Relaxed structures from a DFT study of interstitial Al at the Si core of the basal 90° Shockley partial in SiC (P63mc)

They can include metastable forms and reference structures, such as a clean host or a free molecule. Learned potentials proposed many of the starting structures, and made any amorphous part.

The defect in the dipole's cell (AlC448Si448, charge -1), relaxed in r2SCAN:
897
Lattice="19.5527 -20.1928 -1.5565 17.7566 20.1928 1.5522 0 0 12.3107" pbc="T T T"
Si 8.974 -2.386 -0.185
C 8.891 -5.505 -0.064
C 17.593 -17.966 -0.008
Si 19.379 -17.339 -0.002
C 19.462 -15.447 -0.008
Si 15.947 -14.795 -0.006
Si 21.248 -14.822 -0.011
C 15.976 -12.904 -0.011
C 21.289 -12.919 -0.012
Si 14.212 -12.276 -0.011
Si 19.517 -12.287 -0.011
Si 24.856 -12.307 -0.02
C 14.207 -10.402 -0.014
C 19.523 -10.394 -0.011
C 24.868 -10.395 -0.015
Si 12.432 -9.791 -0.016
Si 17.744 -9.765 -0.011
Si 23.086 -9.752 -0.012
Si 28.434 -9.758 -0.018
C 12.412 -7.917 -0.021
C 17.72 -7.873 -0.011
C 23.079 -7.841 -0.01
C 28.446 -7.829 -0.013
Si 8.884 -7.354 -0.037
Si 14.172 -7.283 -0.013
Si 19.489 -7.24 -0.009
Si 24.862 -7.194 -0.009
Si 30.24 -7.207 -0.018
C 14.129 -5.406 -0.009
C 19.433 -5.351 -0.007
C 24.834 -5.282 -0.004
C 30.272 -5.292 -0.02
Si 10.645 -4.887 -0.02
Si 5.412 -4.812 -0.022
Si 15.873 -4.748 -0.006
Si 21.198 -4.705 -0.007
Si 32.1 -4.702 -0.009
Si 26.625 -4.61 0.015
C 10.652 -3.056 -0.009
C 5.495 -2.926 -0.019
C 15.769 -2.857 0.002
C 21.072 -2.812 -0.004
C 32.199 -2.808 -0.008
Si 13.985 -2.254 0.004
Si 3.795 -2.236 0.012
Si 19.254 -2.196 -0.001
Si 24.636 -2.112 0.011
Si 30.422 -2.13 0.002
C 13.777 -0.366 0.029
C 19.022 -0.312 0.01
C 30.83 -0.269 0.046
C 36.028 -0.306 0.001
Si 32.596 0.357 0.023
C 26.575 -2.667 0.061
C 4.06 -0.345 0.074
Si 5.935 0.245 0.124
Si 11.985 0.23 0.071
Si 27.084 0.443 0.499
Si 9.402 0.205 1.202
C 8.073 -3.028 1.363
Si 25.005 0.528 1.433
C 8.965 2.096 1.414
C 20.242 -17.979 1.537
C 22.125 -15.464 1.531
C 16.813 -15.431 1.529
Si 18.59 -14.811 1.529
Si 23.923 -14.848 1.523
C 13.329 -12.882 1.527
C 18.629 -12.912 1.528
C 23.958 -12.936 1.521
Si 16.862 -12.282 1.527
Si 22.182 -12.293 1.526
C 11.551 -10.409 1.523
C 16.862 -10.398 1.527
C 22.193 -10.392 1.526
C 27.541 -10.407 1.521
Si 9.775 -9.807 1.52
Si 15.087 -9.777 1.526
Si 20.41 -9.76 1.528
Si 25.762 -9.752 1.524
C 9.765 -7.943 1.509
C 15.063 -7.893 1.525
C 20.392 -7.86 1.529
C 25.765 -7.83 1.528
Si 11.53 -7.326 1.524
Si 16.824 -7.257 1.528
Si 22.168 -7.224 1.529
Si 27.552 -7.185 1.529
C 6.259 -5.457 1.515
C 11.509 -5.465 1.528
C 16.77 -5.371 1.532
C 22.118 -5.329 1.531
C 27.561 -5.264 1.537
Si 8.031 -4.877 1.456
Si 13.241 -4.787 1.529
Si 18.524 -4.726 1.533
Si 23.893 -4.673 1.532
Si 29.394 -4.662 1.534
C 2.896 -2.872 1.543
C 13.165 -2.897 1.542
C 18.404 -2.834 1.539
C 23.771 -2.779 1.535
C 29.47 -2.769 1.541
Si 6.375 -2.357 1.526
Si 11.394 -2.31 1.526
Si 16.603 -2.216 1.544
Si 21.929 -2.174 1.536
Si 33.145 -2.18 1.54
C 21.667 -0.291 1.538
C 33.43 -0.292 1.546
Si 19.871 0.328 1.545
Si 35.201 0.335 1.545
Si 29.975 0.389 1.547
C 19.707 2.222 1.544
C 24.889 2.384 1.536
Si 5.183 2.799 1.544
Si 10.748 2.759 1.516
Si 16.143 2.822 1.547
Si 21.45 2.867 1.542
Si 31.875 2.896 1.543
C 5.252 4.7 1.537
C 10.686 4.661 1.531
C 16.062 4.713 1.543
C 21.388 4.751 1.543
C 31.928 4.781 1.546
Si 7.057 5.31 1.509
Si 12.466 5.317 1.539
Si 17.832 5.356 1.543
Si 23.138 5.405 1.548
Si 28.423 5.461 1.549
C 7.08 7.232 1.526
C 12.443 7.227 1.54
C 17.796 7.251 1.542
C 23.116 7.284 1.542
C 28.426 7.323 1.541
Si 10.654 7.855 1.537
Si 16.012 7.869 1.542
Si 21.339 7.887 1.542
Si 26.652 7.918 1.542
C 10.659 9.773 1.541
C 16.008 9.763 1.543
C 21.329 9.765 1.54
C 26.645 9.778 1.534
Si 14.231 10.4 1.543
Si 19.559 10.396 1.542
Si 24.868 10.383 1.537
C 14.256 12.305 1.546
C 19.575 12.286 1.544
C 24.867 12.25 1.533
Si 16.045 12.927 1.547
Si 21.349 12.898 1.541
C 16.104 14.819 1.55
C 21.393 14.78 1.543
Si 27.67 -2.106 1.595
C 11.151 -0.421 1.592
C 1.355 -0.317 1.555
C 16.375 -0.331 1.564
Si 3.158 0.305 1.571
Si 14.559 0.285 1.586
C 3.358 2.196 1.553
C 14.373 2.178 1.551
C 30.095 2.286 1.563
Si 26.643 2.974 1.6
C 26.665 4.829 1.551
Si 17.899 15.448 1.55
C 18.016 17.343 1.557
Si 16.269 17.993 1.556
C 28.203 -0.258 1.736
C 6.747 -0.522 1.76
C 8.278 -0.527 2.473
Si 8.809 -2.357 2.906
Si 8.884 -7.341 3.043
C 8.879 -5.48 3.019
Si 10.618 -4.832 3.049
Si 24.673 -2.119 3.045
C 24.366 -0.239 3.02
C 30.841 -0.249 3.046
Si 7.941 2.721 2.973
C 7.955 4.644 3.027
C 17.584 -17.964 3.071
Si 19.372 -17.34 3.07
C 19.458 -15.446 3.07
Si 15.954 -14.784 3.067
Si 21.245 -14.821 3.069
C 15.982 -12.897 3.067
C 21.287 -12.918 3.065
Si 14.214 -12.278 3.067
Si 19.515 -12.288 3.067
Si 24.857 -12.31 3.058
C 14.209 -10.404 3.065
C 19.522 -10.395 3.067
C 24.869 -10.397 3.063
Si 12.434 -9.796 3.062
Si 17.744 -9.767 3.067
Si 23.086 -9.755 3.066
Si 28.434 -9.758 3.062
C 12.418 -7.927 3.058
C 17.72 -7.874 3.067
C 23.077 -7.844 3.067
C 28.446 -7.831 3.069
Si 14.173 -7.285 3.063
Si 19.489 -7.241 3.068
Si 24.86 -7.198 3.067
Si 30.239 -7.207 3.075
C 14.131 -5.407 3.064
C 19.433 -5.352 3.071
C 24.832 -5.29 3.067
C 30.271 -5.294 3.085
Si 5.412 -4.818 3.064
Si 15.872 -4.747 3.071
Si 21.198 -4.706 3.071
Si 32.097 -4.701 3.076
Si 26.623 -4.623 3.066
C 5.5 -2.941 3.073
C 10.575 -2.937 3.056
C 15.764 -2.854 3.079
C 21.074 -2.815 3.074
C 32.197 -2.807 3.083
C 26.57 -2.696 3.058
Si 3.79 -2.247 3.082
Si 13.975 -2.248 3.086
Si 19.257 -2.199 3.078
Si 30.426 -2.112 3.081
C 13.688 -0.366 3.141
C 3.978 -0.35 3.113
C 19.033 -0.315 3.079
C 36.032 -0.304 3.093
Si 5.768 0.243 3.147
Si 0.523 0.323 3.103
Si 17.235 0.311 3.089
Si 22.524 0.358 3.061
Si 32.587 0.359 3.069
C 6.07 2.133 3.068
C 11.656 2.12 3.087
C 17.059 2.205 3.084
C 22.34 2.248 3.08
C 32.721 2.256 3.08
C 27.525 2.367 3.12
Si 2.492 2.831 3.095
Si 13.446 2.783 3.09
Si 18.814 2.843 3.081
Si 24.06 2.931 3.1
Si 34.498 2.873 3.081
Si 29.278 2.988 3.095
C 13.373 4.682 3.08
C 18.735 4.731 3.081
C 24.026 4.802 3.092
C 29.302 4.846 3.078
Si 9.757 5.28 3.065
Si 15.152 5.335 3.082
Si 20.496 5.373 3.082
Si 25.78 5.437 3.093
Si 31.076 5.435 3.082
C 9.759 7.209 3.075
C 15.12 7.239 3.081
C 20.461 7.262 3.08
C 25.771 7.306 3.079
Si 7.979 7.865 3.069
Si 13.332 7.86 3.081
Si 18.681 7.878 3.08
Si 23.994 7.901 3.08
Si 29.315 7.919 3.08
C 13.333 9.766 3.083
C 18.673 9.765 3.081
C 23.985 9.768 3.076
Si 11.555 10.419 3.081
Si 16.9 10.398 3.082
Si 22.212 10.389 3.079
C 11.574 12.341 3.084
C 16.922 12.295 3.085
C 22.219 12.269 3.079
Si 13.373 12.946 3.086
Si 18.703 12.917 3.084
Si 23.992 12.868 3.072
C 13.424 14.842 3.09
C 18.759 14.806 3.088
Si 20.544 15.428 3.085
Si 15.234 15.462 3.09
C 15.351 17.357 3.095
Si 18.92 17.98 3.097
Si 11.814 0.22 3.188
Si 27.907 0.553 3.423
Si 8.339 0.215 4.295
C 8.059 -3.007 4.496
Si 29.974 0.529 4.5
C 8.795 2.083 4.503
C 20.235 -17.976 4.611
Si 22.041 -17.356 4.613
C 22.123 -15.462 4.605
C 16.809 -15.434 4.608
Si 18.589 -14.809 4.609
Si 23.921 -14.849 4.598
C 13.329 -12.889 4.606
C 18.628 -12.912 4.607
C 23.957 -12.936 4.597
Si 16.861 -12.282 4.607
Si 22.181 -12.294 4.603
C 11.552 -10.411 4.601
C 16.861 -10.397 4.606
C 22.193 -10.393 4.604
C 27.541 -10.407 4.598
Si 9.775 -9.81 4.594
Si 15.086 -9.776 4.604
Si 20.411 -9.76 4.606
Si 25.762 -9.751 4.602
C 9.766 -7.946 4.581
C 15.062 -7.891 4.603
C 20.393 -7.859 4.607
C 25.763 -7.829 4.606
Si 11.529 -7.324 4.588
Si 16.824 -7.257 4.606
Si 22.17 -7.221 4.607
Si 27.548 -7.179 4.608
C 6.26 -5.463 4.596
C 11.507 -5.459 4.582
C 16.769 -5.372 4.609
C 22.124 -5.325 4.608
C 27.54 -5.249 4.615
Si 8.022 -4.868 4.555
Si 13.247 -4.799 4.603
Si 18.524 -4.726 4.61
Si 23.903 -4.668 4.606
Si 29.345 -4.607 4.609
C 2.9 -2.867 4.623
C 13.179 -2.919 4.614
C 18.403 -2.835 4.614
C 23.805 -2.768 4.6
C 29.347 -2.633 4.608
Si 11.413 -2.364 4.626
Si 6.379 -2.298 4.609
Si 16.605 -2.217 4.618
Si 21.946 -2.171 4.608
Si 33.14 -2.174 4.615
Si 27.383 -2.068 4.644
C 1.374 -0.318 4.65
C 16.39 -0.332 4.624
C 21.683 -0.293 4.595
C 33.382 -0.284 4.62
Si 14.585 0.287 4.64
Si 19.88 0.327 4.61
Si 35.176 0.339 4.628
Si 25.098 0.387 4.618
C 3.373 2.19 4.638
C 14.388 2.181 4.623
C 19.709 2.22 4.618
C 24.95 2.286 4.624
C 30.148 2.385 4.615
Si 10.678 2.686 4.599
Si 5.203 2.785 4.631
Si 16.151 2.825 4.621
Si 21.453 2.862 4.621
Si 31.898 2.934 4.621
Si 26.663 2.987 4.642
C 10.653 4.621 4.61
C 5.259 4.69 4.616
C 16.066 4.715 4.619
C 21.389 4.75 4.619
C 26.662 4.842 4.63
C 31.944 4.808 4.619
Si 7.064 5.296 4.588
Si 12.449 5.297 4.616
Si 17.834 5.357 4.619
Si 23.138 5.413 4.622
Si 28.429 5.447 4.627
C 7.083 7.224 4.604
C 12.435 7.216 4.618
C 17.797 7.252 4.619
C 23.114 7.289 4.618
C 28.429 7.317 4.619
Si 10.653 7.856 4.614
Si 16.012 7.87 4.619
Si 21.339 7.889 4.618
Si 26.654 7.912 4.617
C 10.659 9.773 4.618
C 16.008 9.764 4.621
C 21.328 9.766 4.618
C 26.645 9.773 4.611
Si 14.231 10.403 4.621
Si 19.558 10.396 4.62
Si 24.87 10.384 4.614
C 14.256 12.308 4.624
C 19.574 12.285 4.622
C 24.868 12.254 4.61
Si 16.045 12.928 4.625
Si 21.349 12.897 4.619
C 16.104 14.821 4.629
C 21.393 14.778 4.622
Si 17.9 15.45 4.628
C 18.018 17.346 4.636
Si 16.27 17.995 4.637
C 6.595 -0.402 4.689
C 26.87 -0.245 4.698
Si 3.187 0.3 4.671
C 11.02 -0.535 4.836
C 9.48 -0.555 5.514
Si 8.974 -2.386 5.971
C 17.582 -17.966 6.146
C 19.459 -15.448 6.147
Si 15.944 -14.797 6.148
Si 21.246 -14.823 6.145
C 15.976 -12.905 6.145
C 21.288 -12.919 6.144
Si 14.211 -12.277 6.143
Si 19.516 -12.288 6.145
Si 24.855 -12.308 6.136
C 14.206 -10.402 6.143
C 19.523 -10.395 6.144
C 24.867 -10.396 6.141
Si 12.432 -9.791 6.139
Si 17.744 -9.766 6.144
Si 23.085 -9.754 6.143
Si 28.434 -9.758 6.139
C 12.412 -7.917 6.135
C 17.72 -7.873 6.145
C 23.077 -7.844 6.145
C 28.445 -7.829 6.144
Si 8.884 -7.354 6.118
Si 14.172 -7.283 6.142
Si 19.489 -7.241 6.146
Si 24.859 -7.197 6.145
Si 30.238 -7.205 6.138
C 8.891 -5.505 6.091
C 14.129 -5.406 6.146
C 19.433 -5.351 6.148
C 24.829 -5.289 6.149
C 30.266 -5.29 6.136
Si 10.645 -4.887 6.136
Si 5.412 -4.812 6.134
Si 15.873 -4.749 6.149
Si 21.198 -4.706 6.146
Si 32.088 -4.69 6.145
C 10.652 -3.056 6.147
C 5.495 -2.926 6.137
C 21.075 -2.813 6.144
C 32.175 -2.787 6.143
Si 19.257 -2.197 6.15
Si 30.387 -2.102 6.132
C 24.244 -0.267 6.145
C 30.678 -0.216 6.105
Si 22.492 0.345 6.15
Si 32.515 0.369 6.136
C 11.683 2.122 6.142
Si 7.951 2.724 6.091
C 7.958 4.647 6.126
Si 9.758 5.284 6.145
Si 7.979 7.865 6.146
Si 19.373 -17.341 6.153
Si 26.618 -4.621 6.17
C 15.769 -2.858 6.157
C 26.56 -2.698 6.212
Si 13.985 -2.254 6.159
Si 3.796 -2.236 6.168
Si 24.637 -2.113 6.171
C 13.776 -0.366 6.183
C 4.062 -0.345 6.23
C 19.029 -0.314 6.15
C 36.024 -0.306 6.159
Si 11.985 0.229 6.226
Si 0.508 0.325 6.173
Si 17.224 0.311 6.165
C 6.102 2.142 6.185
C 17.055 2.204 6.161
C 22.336 2.243 6.154
C 32.706 2.254 6.157
C 27.524 2.391 6.186
Si 13.458 2.795 6.153
Si 18.812 2.841 6.157
Si 24.06 2.921 6.152
Si 34.486 2.864 6.161
Si 29.28 2.963 6.153
C 13.378 4.689 6.155
C 18.733 4.73 6.157
C 24.027 4.799 6.153
C 29.3 4.831 6.164
Si 15.156 5.339 6.156
Si 20.494 5.371 6.157
Si 25.781 5.446 6.162
Si 31.07 5.423 6.159
C 9.76 7.212 6.152
C 15.122 7.24 6.157
C 20.461 7.262 6.157
C 25.769 7.312 6.158
Si 13.333 7.859 6.156
Si 18.681 7.878 6.158
Si 23.993 7.904 6.156
Si 29.316 7.918 6.156
C 13.335 9.764 6.158
C 18.673 9.764 6.159
C 23.984 9.77 6.153
Si 11.557 10.414 6.158
Si 16.9 10.398 6.16
Si 22.212 10.39 6.156
C 11.578 12.33 6.163
C 16.922 12.295 6.163
C 22.219 12.269 6.157
Si 13.373 12.947 6.164
Si 18.703 12.918 6.162
Si 23.993 12.865 6.151
C 13.425 14.844 6.169
C 18.76 14.807 6.166
Si 20.544 15.43 6.164
Si 15.232 15.465 6.168
C 15.347 17.362 6.173
Si 18.923 17.981 6.179
Si 5.936 0.245 6.28
Si 27.184 0.56 6.354
Si 9.403 0.205 7.357
C 8.074 -3.028 7.519
Si 8.031 -4.877 7.612
C 8.965 2.096 7.569
C 20.238 -17.98 7.691
C 22.124 -15.464 7.686
C 16.81 -15.433 7.685
Si 18.588 -14.812 7.685
Si 23.922 -14.849 7.678
C 13.328 -12.886 7.683
C 18.628 -12.913 7.683
C 23.957 -12.936 7.677
Si 16.862 -12.283 7.682
Si 22.182 -12.294 7.681
C 11.551 -10.41 7.679
C 16.862 -10.398 7.682
C 22.193 -10.392 7.682
C 27.541 -10.407 7.677
Si 9.774 -9.808 7.675
Si 15.087 -9.777 7.681
Si 20.41 -9.761 7.683
Si 25.762 -9.751 7.68
C 9.765 -7.943 7.664
C 15.063 -7.894 7.68
C 20.391 -7.861 7.685
C 25.764 -7.829 7.684
Si 11.53 -7.326 7.679
Si 16.824 -7.256 7.684
Si 22.167 -7.224 7.684
Si 27.55 -7.183 7.687
C 6.259 -5.457 7.67
C 11.509 -5.465 7.684
C 16.77 -5.371 7.687
C 22.116 -5.332 7.686
C 27.556 -5.262 7.696
Si 13.242 -4.787 7.684
Si 18.525 -4.726 7.687
Si 23.889 -4.676 7.686
Si 29.386 -4.656 7.687
C 2.896 -2.872 7.698
C 13.165 -2.897 7.697
C 18.406 -2.833 7.691
C 23.761 -2.79 7.685
C 29.454 -2.76 7.687
Si 6.375 -2.357 7.682
Si 11.395 -2.31 7.681
Si 16.605 -2.216 7.697
Si 21.926 -2.171 7.687
Si 33.128 -2.176 7.687
Si 27.648 -2.1 7.7
C 11.151 -0.421 7.748
C 1.354 -0.317 7.71
C 16.377 -0.331 7.714
C 21.642 -0.294 7.678
C 28.18 -0.251 7.704
C 33.376 -0.285 7.668
Si 3.158 0.305 7.727
Si 14.56 0.285 7.738
Si 19.863 0.328 7.69
Si 35.173 0.337 7.686
Si 29.919 0.403 7.691
Si 25.113 0.502 7.662
C 3.358 2.195 7.708
C 14.373 2.178 7.705
C 19.704 2.222 7.694
C 30.085 2.289 7.696
C 24.906 2.375 7.703
Si 5.183 2.799 7.699
Si 10.748 2.758 7.671
Si 16.143 2.822 7.7
Si 21.45 2.863 7.691
Si 31.865 2.895 7.691
Si 26.638 3.01 7.709
C 5.251 4.7 7.692
C 10.686 4.661 7.686
C 16.062 4.713 7.697
C 21.387 4.75 7.695
C 31.925 4.78 7.7
C 26.665 4.856 7.713
Si 7.057 5.31 7.665
Si 12.466 5.317 7.694
Si 17.832 5.355 7.696
Si 23.138 5.404 7.695
Si 28.429 5.459 7.691
C 7.08 7.232 7.682
C 12.443 7.227 7.696
C 17.796 7.251 7.696
C 23.116 7.284 7.695
C 28.429 7.322 7.696
Si 10.654 7.855 7.693
Si 16.011 7.869 7.697
Si 21.339 7.887 7.695
Si 26.653 7.917 7.694
C 10.659 9.773 7.697
C 16.008 9.764 7.699
C 21.329 9.765 7.695
C 26.645 9.777 7.689
Si 14.231 10.401 7.699
Si 19.559 10.396 7.697
Si 24.868 10.383 7.691
C 14.256 12.306 7.702
C 19.575 12.286 7.7
C 24.867 12.25 7.688
Si 16.044 12.928 7.702
Si 21.35 12.899 7.697
C 16.103 14.821 7.706
C 21.394 14.78 7.699
Si 17.898 15.449 7.706
C 18.014 17.344 7.713
Si 16.266 17.994 7.712
C 6.748 -0.522 7.915
C 8.278 -0.527 8.629
Si 27.044 0.47 8.947
Si 8.809 -2.357 9.061
Si 7.941 2.721 9.128
C 17.582 -17.965 9.224
Si 19.371 -17.34 9.224
C 19.458 -15.446 9.225
Si 15.955 -14.785 9.223
Si 21.245 -14.821 9.224
C 15.982 -12.898 9.223
C 21.287 -12.918 9.22
Si 14.214 -12.279 9.223
Si 19.515 -12.288 9.222
Si 24.857 -12.309 9.214
C 14.208 -10.405 9.221
C 19.522 -10.395 9.222
C 24.869 -10.396 9.219
Si 12.434 -9.796 9.217
Si 17.744 -9.767 9.222
Si 23.086 -9.753 9.221
Si 28.434 -9.757 9.217
C 12.418 -7.927 9.213
C 17.72 -7.874 9.223
C 23.078 -7.842 9.223
C 28.445 -7.829 9.225
Si 8.884 -7.34 9.199
Si 14.174 -7.284 9.218
Si 19.489 -7.241 9.223
Si 24.861 -7.193 9.223
Si 30.238 -7.205 9.23
C 8.88 -5.481 9.174
C 14.132 -5.407 9.219
C 19.432 -5.352 9.226
C 24.832 -5.282 9.224
C 30.269 -5.289 9.239
Si 5.412 -4.818 9.22
Si 10.619 -4.832 9.204
Si 15.873 -4.746 9.226
Si 21.197 -4.706 9.226
Si 32.096 -4.702 9.23
Si 26.621 -4.603 9.223
C 5.5 -2.941 9.228
C 10.575 -2.937 9.212
C 15.766 -2.853 9.234
C 21.071 -2.815 9.228
C 32.191 -2.809 9.236
C 26.566 -2.656 9.212
Si 3.79 -2.247 9.237
Si 13.976 -2.247 9.241
Si 19.255 -2.196 9.231
Si 24.623 -2.108 9.203
Si 30.415 -2.127 9.225
C 19.021 -0.313 9.229
C 24.208 -0.27 9.188
C 30.816 -0.265 9.178
C 36.016 -0.303 9.235
Si 17.23 0.311 9.241
Si 22.459 0.342 9.219
Si 32.573 0.358 9.212
C 6.07 2.133 9.224
C 11.657 2.12 9.242
C 17.055 2.205 9.237
C 22.319 2.243 9.233
C 32.705 2.253 9.235
Si 2.49 2.83 9.25
Si 13.446 2.783 9.245
Si 18.809 2.843 9.233
Si 24.036 2.931 9.23
Si 34.49 2.872 9.236
Si 29.3 2.987 9.209
C 7.955 4.644 9.182
C 13.373 4.682 9.236
C 18.733 4.732 9.234
C 24.017 4.804 9.245
C 29.297 4.836 9.237
Si 9.757 5.28 9.22
Si 15.153 5.335 9.237
Si 20.494 5.374 9.233
Si 31.079 5.432 9.237
Si 25.766 5.453 9.237
C 9.759 7.209 9.23
C 15.121 7.239 9.236
C 20.46 7.263 9.234
C 25.766 7.316 9.235
Si 7.979 7.865 9.224
Si 13.332 7.86 9.236
Si 18.681 7.878 9.235
Si 23.99 7.906 9.234
Si 29.315 7.92 9.234
C 13.333 9.766 9.238
C 18.673 9.765 9.236
C 23.983 9.771 9.231
Si 11.554 10.42 9.236
Si 16.9 10.398 9.237
Si 22.211 10.391 9.234
C 11.573 12.342 9.24
C 16.923 12.296 9.24
C 22.219 12.27 9.234
Si 13.371 12.949 9.239
Si 18.703 12.917 9.239
Si 23.992 12.868 9.227
C 13.419 14.847 9.241
C 18.759 14.806 9.243
Si 20.544 15.428 9.24
Si 15.229 15.465 9.244
C 15.339 17.362 9.248
C 13.691 -0.366 9.296
C 3.979 -0.35 9.268
Si 5.768 0.243 9.302
Si 11.815 0.22 9.343
Si 0.515 0.323 9.252
C 27.511 2.352 9.29
Si 18.919 17.981 9.252
Si 8.339 0.215 10.45
C 9.767 -7.946 10.737
Si 11.529 -7.323 10.743
C 11.507 -5.459 10.737
Si 8.022 -4.868 10.711
C 8.059 -3.007 10.651
Si 25.019 0.39 10.724
C 8.795 2.083 10.659
Si 7.064 5.296 10.743
C 20.237 -17.976 10.765
Si 22.042 -17.356 10.768
C 22.124 -15.462 10.76
C 16.812 -15.434 10.764
Si 18.591 -14.808 10.764
Si 23.921 -14.849 10.753
C 13.328 -12.89 10.762
C 18.629 -12.911 10.762
C 23.957 -12.936 10.753
Si 16.862 -12.281 10.763
Si 22.182 -12.293 10.758
C 11.551 -10.413 10.756
C 16.862 -10.396 10.761
C 22.193 -10.392 10.76
C 27.541 -10.407 10.753
Si 9.775 -9.809 10.75
Si 15.087 -9.775 10.759
Si 20.411 -9.76 10.761
Si 25.763 -9.749 10.757
C 15.062 -7.891 10.758
C 20.393 -7.859 10.762
C 25.765 -7.825 10.761
Si 16.824 -7.256 10.761
Si 22.17 -7.221 10.762
Si 27.549 -7.173 10.762
C 6.26 -5.463 10.752
C 16.769 -5.371 10.765
C 22.122 -5.325 10.764
C 27.543 -5.236 10.77
Si 13.248 -4.798 10.759
Si 18.524 -4.725 10.766
Si 23.9 -4.668 10.766
Si 29.35 -4.603 10.767
C 2.898 -2.866 10.777
C 13.18 -2.918 10.769
C 18.404 -2.833 10.771
C 23.792 -2.774 10.768
C 29.36 -2.619 10.773
Si 11.414 -2.364 10.782
Si 6.379 -2.298 10.764
Si 16.605 -2.216 10.774
Si 21.93 -2.168 10.765
Si 33.143 -2.182 10.768
Si 27.402 -2.035 10.799
C 6.596 -0.402 10.844
C 1.37 -0.318 10.8
C 16.391 -0.33 10.781
C 21.623 -0.295 10.76
C 33.383 -0.287 10.768
Si 3.185 0.3 10.824
Si 14.585 0.287 10.797
Si 19.849 0.326 10.771
Si 35.177 0.338 10.777
Si 30.197 0.403 10.772
Al 28.202 1.233 10.843
C 3.372 2.19 10.792
C 14.388 2.181 10.779
C 19.696 2.221 10.773
C 24.9 2.293 10.773
C 30.133 2.363 10.783
Si 10.678 2.686 10.754
Si 5.203 2.785 10.786
Si 16.151 2.825 10.777
Si 21.438 2.867 10.769
Si 31.896 2.93 10.785
Si 26.553 3.054 10.775
C 10.653 4.621 10.766
C 5.258 4.69 10.771
C 16.066 4.715 10.775
C 21.383 4.753 10.774
C 31.944 4.804 10.777
C 26.65 4.866 10.787
Si 12.449 5.297 10.772
Si 17.835 5.357 10.774
Si 23.131 5.419 10.773
Si 28.427 5.448 10.781
C 7.083 7.224 10.76
C 12.435 7.216 10.773
C 17.797 7.252 10.774
C 23.112 7.293 10.773
C 28.428 7.314 10.773
Si 10.652 7.856 10.769
Si 16.013 7.87 10.774
Si 21.336 7.891 10.773
Si 26.651 7.914 10.773
C 10.659 9.773 10.773
C 16.008 9.764 10.775
C 21.327 9.767 10.773
C 26.645 9.773 10.767
Si 14.231 10.403 10.775
Si 19.557 10.396 10.775
Si 24.869 10.384 10.769
C 14.256 12.308 10.777
C 19.574 12.285 10.777
C 24.869 12.254 10.765
Si 16.045 12.929 10.778
Si 21.348 12.898 10.775
C 16.103 14.822 10.781
C 21.392 14.778 10.777
Si 17.898 15.451 10.782
C 18.014 17.348 10.789
Si 16.264 17.995 10.788
C 26.845 -0.194 10.883
C 11.021 -0.534 10.992
C 9.481 -0.555 11.669
Si 7.951 2.724 12.246
C 24.201 -0.253 12.267
Si 0.51 0.325 12.326
Si 17.22 0.311 12.328
Si 22.448 0.352 12.287
C 6.101 2.142 12.34
C 11.683 2.122 12.298
C 17.053 2.205 12.32
C 22.315 2.249 12.307
C 32.714 2.248 12.318
C 27.507 2.333 12.333
Si 13.458 2.795 12.309
Si 18.81 2.842 12.316
Si 24.027 2.939 12.308
Si 34.493 2.865 12.318
C 7.958 4.647 12.281
C 13.378 4.689 12.311
C 18.733 4.731 12.315
C 24.02 4.807 12.307
C 29.292 4.84 12.323
Si 9.758 5.284 12.3
Si 15.156 5.339 12.312
Si 20.493 5.372 12.314
Si 31.077 5.423 12.318
Si 25.774 5.453 12.333
C 9.76 7.212 12.307
C 15.122 7.24 12.313
C 20.461 7.262 12.313
C 25.768 7.314 12.317
Si 7.979 7.865 12.301
Si 13.333 7.859 12.311
Si 18.681 7.878 12.314
Si 23.99 7.905 12.313
Si 29.314 7.917 12.312
C 13.335 9.764 12.313
C 18.673 9.764 12.314
C 23.983 9.771 12.309
Si 11.557 10.414 12.313
Si 16.899 10.398 12.315
Si 22.211 10.39 12.312
C 11.579 12.331 12.317
C 16.922 12.295 12.317
C 22.219 12.269 12.312
Si 13.374 12.944 12.318
Si 18.703 12.918 12.317
Si 23.993 12.865 12.307
C 13.428 14.839 12.321
C 18.759 14.807 12.32
Si 20.544 15.43 12.319
Si 15.234 15.462 12.322
C 15.349 17.359 12.327
Si 18.921 17.981 12.332
Si 29.322 3.002 12.372
